Computed properties of CdAlGeN3 (P21)

CdAlGeN3 was derived from CaAlSiN3 (P21; itself a constructed crystal) by replacing Ca by Cd, then replacing Si by Ge.

Method
We optimised the atoms and lattice with plane-wave HSE06 in our DFT code, keeping the symmetry. We then ran LMBJ (VASP) on the result. For comparison we relaxed it with r2SCAN (our DFT code) and the machine-learned potential SevenNet-l3i5.

Computing times, on virtual CPUs of a shared AMD EPYC server
Method | k-points | One run
HSE06 (our DFT code) | 4×4×4 | 68 s on 2 CPUs
r2SCAN (our DFT code) | 6×5×6 | 97 s on 1 CPU
LMBJ (VASP) | 6×5×6 | not given
M11 (VASP) | 3×3×3 | not given
SevenNet-l3i5 | n/a | under 1 s on 1 CPU
One run is the wall time to compute the 12-atom cell from scratch, at fixed geometry with those k-points, plus any analysis of its bands, orbitals and charges, which differs between methods. Semilocal runs correct the energies, forces and stresses of HSE06 (our DFT code) for a coarse k-mesh, and a single run's time leaves them out.

LMBJ is a local form of the modified Becke-Johnson model potential for band gaps.

Structure
The crystal is monoclinic, P21 (No. 4), with a = 5.667 Å, b = 5.193 Å, c = 5.677 Å, β = 119.9°. Its sites are N 2a (0.608, 0.111, 0.443), 2a (0.995, 0.047, 0.219), 2a (0.388, 0.114, 0.839); Al 2a (0.661, 0.470, 0.492); Ge 2a (0.342, 0.475, 0.830); Cd 2a (0.009, 0.481, 0.173). Al has 4 N at 1.86 to 1.91 Å; Cd has 4 N at 2.25 to 2.32 Å; Ge has 4 N at 1.83 to 1.89 Å.

Properties
Property | HSE06 | r2SCAN | SevenNet-l3i5 | LMBJ
Band gap (eV) | 2.92 | 2.10 | n/a | 2.79
Formation energy (eV/atom) | −0.505 | −0.619 | −0.487 | n/a
Volume per atom (Å³) | 12.07 | 12.12 | 12.49 | n/a
Bulk modulus (GPa) | n/a | n/a | 158 | n/a
Harmonic-mean electron mass (m_e) | n/a | 0.239 | n/a | 0.284
Harmonic-mean hole mass (m_e) | n/a | 1.10 | n/a | 1.30

In HSE06 the gap is indirect. M11 typically makes a semiconductor's gap 4.2 eV too wide. The hybrid M11 in the program VASP disagrees on the band gap, giving 8.33 eV.

Stability
At 0 K, HSE06 finds no imaginary vibration at the zone centre.